Relaxed structures from a DFT study of CH2CHCHO adsorbed on Ni(111)

They can include metastable forms and reference structures, such as a clean host or a free molecule. Learned potentials proposed many of the starting structures, and made any amorphous part.

A slab (C3H4Ni64O, net moment 39 μB), relaxed in rev-vdW-DF2 with the first 32 atoms held:
72
Lattice="9.8909 0 0 -4.9455 8.5658 0 0 0 22.5" pbc="T T F"
Ni 0 0 6
Ni 2.473 0 6
Ni 4.946 0 6
Ni 7.418 0 6
Ni -1.236 2.141 6
Ni 1.236 2.141 6
Ni 3.709 2.141 6
Ni 6.182 2.141 6
Ni -2.473 4.283 6
Ni 0 4.283 6
Ni 2.473 4.283 6
Ni 4.946 4.283 6
Ni -3.709 6.424 6
Ni -1.236 6.424 6
Ni 1.236 6.424 6
Ni 3.709 6.424 6
Ni 0 1.428 8.019
Ni 2.473 1.428 8.019
Ni 4.946 1.428 8.019
Ni 7.418 1.428 8.019
Ni -1.236 3.569 8.019
Ni 1.236 3.569 8.019
Ni 3.709 3.569 8.019
Ni 6.182 3.569 8.019
Ni -2.473 5.71 8.019
Ni 0 5.71 8.019
Ni 2.473 5.71 8.019
Ni 4.946 5.71 8.019
Ni -3.709 7.852 8.019
Ni -1.236 7.852 8.019
Ni 1.236 7.852 8.019
Ni 3.709 7.852 8.019
Ni 1.24 0.716 10.024
Ni 3.719 0.715 10.02
Ni 6.188 0.719 10.026
Ni 8.653 0.728 10.037
Ni -0.011 2.847 10.043
Ni 2.48 2.855 10.026
Ni 1.24 4.988 10.025
Ni 6.186 4.991 10.034
Ni -2.465 7.138 10.02
Ni 0.008 7.13 10.017
Ni 2.478 7.136 10.023
Ni 4.942 7.142 10.019
Ni 4.967 2.851 10.056
Ni 7.421 2.852 10.058
Ni -1.252 4.981 10.054
Ni 3.736 4.979 10.062
Ni 0.01 0.007 12.011
Ni 2.482 0.014 12.025
Ni 1.248 2.145 12.019
Ni 3.693 2.131 12.009
Ni 0.017 4.293 12.016
Ni 2.476 4.284 12.027
Ni -1.22 6.448 12.017
Ni 1.24 6.415 12.023
Ni 3.706 6.436 12.019
Ni -3.707 6.497 11.994
Ni -0.01 8.542 12.006
Ni 2.478 8.526 12.009
Ni 6.188 2.062 12.11
Ni 4.951 4.322 12.112
Ni -2.468 4.357 12.088
Ni -1.207 2.147 12.15
O 6.167 4.102 13.678
C 6.033 2.788 13.971
C 7.17 1.924 14.084
C -1.352 2.384 14.099
H -1.195 3.438 14.36
H 6.959 0.914 14.452
H 5.095 2.505 14.469
H -0.631 1.707 14.569

A slab (C3H4Ni64O, net moment 38.9 μB), relaxed in rev-vdW-DF2 with the first 32 atoms held:
72
Lattice="9.8909 0 0 -4.9455 8.5658 0 0 0 22.5" pbc="T T F"
Ni 0 0 6
Ni 2.473 0 6
Ni 4.946 0 6
Ni 7.418 0 6
Ni -1.236 2.141 6
Ni 1.236 2.141 6
Ni 3.709 2.141 6
Ni 6.182 2.141 6
Ni -2.473 4.283 6
Ni 0 4.283 6
Ni 2.473 4.283 6
Ni 4.946 4.283 6
Ni -3.709 6.424 6
Ni -1.236 6.424 6
Ni 1.236 6.424 6
Ni 3.709 6.424 6
Ni 0 1.428 8.019
Ni 2.473 1.428 8.019
Ni 4.946 1.428 8.019
Ni 7.418 1.428 8.019
Ni -1.236 3.569 8.019
Ni 1.236 3.569 8.019
Ni 3.709 3.569 8.019
Ni 6.182 3.569 8.019
Ni -2.473 5.71 8.019
Ni 0 5.71 8.019
Ni 2.473 5.71 8.019
Ni 4.946 5.71 8.019
Ni -3.709 7.852 8.019
Ni -1.236 7.852 8.019
Ni 1.236 7.852 8.019
Ni 3.709 7.852 8.019
Ni 1.242 0.704 10.03
Ni 6.183 0.72 10.014
Ni 8.655 0.723 10.021
Ni 0 2.837 10.044
Ni 2.466 2.84 10.042
Ni 7.435 2.848 10.047
Ni 4.952 2.857 10.026
Ni -1.232 4.985 10.019
Ni 1.244 4.985 10.026
Ni 3.718 4.991 10.025
Ni -2.471 7.134 10.04
Ni 0.009 7.135 10.022
Ni 2.483 7.138 10.019
Ni 4.953 7.144 10.042
Ni 3.697 0.7 10.057
Ni 6.19 5.02 10.07
Ni 9.828 0.009 12.033
Ni 3.741 2.143 12.024
Ni 6.185 2.142 12.021
Ni -2.454 4.269 12.027
Ni 0.02 4.282 12.008
Ni 2.491 4.275 12.027
Ni 4.957 4.282 12.032
Ni -1.17 6.383 11.999
Ni 1.257 6.408 12.027
Ni 3.695 6.398 12.007
Ni 2.441 8.548 11.993
Ni 0.034 8.557 12.02
Ni 1.271 2.139 12.053
Ni -3.674 6.419 12.14
Ni -2.386 8.533 12.092
Ni 8.637 2.141 12.183
O -3.281 7.689 13.687
C 0.327 1.155 13.824
H 1.287 1.733 13.929
C -4.472 8.283 13.918
C -0.912 1.852 14.113
H 8.161 1.248 14.526
H 4.704 7.704 14.519
H -0.817 2.841 14.572

A slab (C3H4Ni64O, net moment 38.6 μB), relaxed in rev-vdW-DF2 with the first 32 atoms held:
72
Lattice="9.8909 0 0 -4.9455 8.5658 0 0 0 22.5" pbc="T T F"
Ni 0 0 6
Ni 2.473 0 6
Ni 4.946 0 6
Ni 7.418 0 6
Ni -1.236 2.141 6
Ni 1.236 2.141 6
Ni 3.709 2.141 6
Ni 6.182 2.141 6
Ni -2.473 4.283 6
Ni 0 4.283 6
Ni 2.473 4.283 6
Ni 4.946 4.283 6
Ni -3.709 6.424 6
Ni -1.236 6.424 6
Ni 1.236 6.424 6
Ni 3.709 6.424 6
Ni 0 1.428 8.019
Ni 2.473 1.428 8.019
Ni 4.946 1.428 8.019
Ni 7.418 1.428 8.019
Ni -1.236 3.569 8.019
Ni 1.236 3.569 8.019
Ni 3.709 3.569 8.019
Ni 6.182 3.569 8.019
Ni -2.473 5.71 8.019
Ni 0 5.71 8.019
Ni 2.473 5.71 8.019
Ni 4.946 5.71 8.019
Ni -3.709 7.852 8.019
Ni -1.236 7.852 8.019
Ni 1.236 7.852 8.019
Ni 3.709 7.852 8.019
Ni 1.237 0.709 10.019
Ni 3.712 0.712 10.02
Ni 6.193 0.712 10.016
Ni -0.006 2.856 10.05
Ni 2.472 2.854 10.018
Ni 4.955 2.856 10.024
Ni 7.436 2.855 10.046
Ni -1.231 4.997 10.031
Ni 1.234 4.992 10.038
Ni 3.717 4.996 10.022
Ni 6.202 4.987 10.04
Ni -2.455 7.128 10.043
Ni 0.01 7.129 10.037
Ni 2.464 7.125 10.047
Ni 4.949 7.133 10.024
Ni 8.659 0.727 10.054
Ni 2.474 0.015 12.019
Ni 4.953 0.044 12
Ni 1.28 2.118 12.001
Ni 3.718 2.148 12.024
Ni 6.165 2.137 12.006
Ni 2.512 4.274 12.003
Ni 4.948 4.287 12.024
Ni -3.715 6.433 12.022
Ni 3.71 6.418 12.025
Ni -4.931 8.543 12.017
Ni 2.469 8.548 12.015
Ni 8.658 2.091 12.148
Ni -2.486 4.307 12.06
Ni 0.036 4.272 12.063
Ni 1.224 6.43 12.124
Ni -1.225 6.487 12.072
C -1.213 3.748 13.824
C -0.025 5.972 13.799
H -2.211 4.33 13.881
O -1.264 2.46 14.032
C -0.022 4.54 14.033
H -1.015 6.48 13.978
H 0.766 6.549 14.309
H 0.817 4.063 14.548

A slab (C3H4Ni64O, net moment 39 μB), relaxed in rev-vdW-DF2 with the first 32 atoms held:
72
Lattice="9.8909 0 0 -4.9455 8.5658 0 0 0 22.5" pbc="T T F"
Ni 0 0 6
Ni 2.473 0 6
Ni 4.946 0 6
Ni 7.418 0 6
Ni -1.236 2.141 6
Ni 1.236 2.141 6
Ni 3.709 2.141 6
Ni 6.182 2.141 6
Ni -2.473 4.283 6
Ni 0 4.283 6
Ni 2.473 4.283 6
Ni 4.946 4.283 6
Ni -3.709 6.424 6
Ni -1.236 6.424 6
Ni 1.236 6.424 6
Ni 3.709 6.424 6
Ni 0 1.428 8.019
Ni 2.473 1.428 8.019
Ni 4.946 1.428 8.019
Ni 7.418 1.428 8.019
Ni -1.236 3.569 8.019
Ni 1.236 3.569 8.019
Ni 3.709 3.569 8.019
Ni 6.182 3.569 8.019
Ni -2.473 5.71 8.019
Ni 0 5.71 8.019
Ni 2.473 5.71 8.019
Ni 4.946 5.71 8.019
Ni -3.709 7.852 8.019
Ni -1.236 7.852 8.019
Ni 1.236 7.852 8.019
Ni 3.709 7.852 8.019
Ni 1.24 0.707 10.023
Ni 3.729 0.699 10.044
Ni 6.189 0.702 10.035
Ni 8.644 0.699 10.044
Ni 2.475 2.848 10.019
Ni 0.004 2.857 10.026
Ni 4.949 2.851 10.02
Ni 7.43 2.854 10.017
Ni -1.226 5.007 10.042
Ni 1.242 5.006 10.036
Ni 3.713 4.994 10.019
Ni 6.189 4.996 10.023
Ni -2.453 7.129 10.048
Ni 2.465 7.133 10.049
Ni 4.948 7.138 10.022
Ni 0.006 7.131 10.065
Ni 2.464 0.015 12.013
Ni -1.226 2.14 12.015
Ni 1.242 2.129 12.023
Ni 3.71 2.153 12.018
Ni 6.193 2.183 11.999
Ni 0.022 4.243 12.02
Ni 2.505 4.25 12.005
Ni 4.954 4.281 12.022
Ni 7.414 4.27 12.009
Ni 3.746 6.408 12.009
Ni 6.169 6.423 12.014
Ni 4.946 8.562 12.022
Ni 7.405 0.009 12.108
Ni 4.964 0.054 12.078
Ni -1.264 6.419 12.118
Ni 1.278 6.365 12.128
C 1.325 8.213 13.816
H 5.254 0.068 14.031
O -0.927 6.385 13.98
C 0.3 5.934 14.089
C 1.446 6.792 14.093
H 7.035 0.292 14.283
H 0.434 4.891 14.44
H 2.376 6.401 14.518

A slab (C3H4Ni64O, net moment 38.8 μB), relaxed in rev-vdW-DF2 with the first 32 atoms held:
72
Lattice="9.8909 0 0 -4.9455 8.5658 0 0 0 22.5" pbc="T T F"
Ni 0 0 6
Ni 2.473 0 6
Ni 4.946 0 6
Ni 7.418 0 6
Ni -1.236 2.141 6
Ni 1.236 2.141 6
Ni 3.709 2.141 6
Ni 6.182 2.141 6
Ni -2.473 4.283 6
Ni 0 4.283 6
Ni 2.473 4.283 6
Ni 4.946 4.283 6
Ni -3.709 6.424 6
Ni -1.236 6.424 6
Ni 1.236 6.424 6
Ni 3.709 6.424 6
Ni 0 1.428 8.019
Ni 2.473 1.428 8.019
Ni 4.946 1.428 8.019
Ni 7.418 1.428 8.019
Ni -1.236 3.569 8.019
Ni 1.236 3.569 8.019
Ni 3.709 3.569 8.019
Ni 6.182 3.569 8.019
Ni -2.473 5.71 8.019
Ni 0 5.71 8.019
Ni 2.473 5.71 8.019
Ni 4.946 5.71 8.019
Ni -3.709 7.852 8.019
Ni -1.236 7.852 8.019
Ni 1.236 7.852 8.019
Ni 3.709 7.852 8.019
Ni 1.241 0.713 10.027
Ni 3.712 0.709 10.024
Ni 6.19 0.711 10.018
Ni 8.661 0.717 10.021
Ni 0.002 2.871 10.045
Ni 2.475 2.854 10.025
Ni 4.951 2.854 10.02
Ni 7.421 2.866 10.035
Ni 1.23 4.99 10.033
Ni 3.718 4.997 10.025
Ni -0.005 7.132 10.027
Ni 2.482 7.137 10.014
Ni -1.242 4.991 10.054
Ni 6.196 4.997 10.05
Ni -2.466 7.121 10.07
Ni 4.971 7.128 10.052
Ni -0.003 0.021 12.015
Ni 2.483 0.026 12.017
Ni 4.956 0.012 12.013
Ni 7.424 0 12.021
Ni 1.241 2.149 12.024
Ni 3.706 2.138 12.025
Ni 6.17 2.108 12.005
Ni 8.657 2.115 12.012
Ni 2.474 4.276 12.014
Ni 4.915 4.258 12.01
Ni 1.283 6.444 11.994
Ni 3.698 6.428 12.012
Ni 7.386 4.23 12.134
Ni -0.003 4.307 12.115
Ni -1.179 6.441 12.078
Ni 6.163 6.45 12.129
C -0.751 5.148 13.843
O -3.476 6.128 13.972
H -0.936 6.234 14.039
C -1.906 4.301 14.085
C 6.655 4.84 14.079
H 0.187 4.844 14.332
H 5.833 4.195 14.447
H -1.764 3.302 14.507
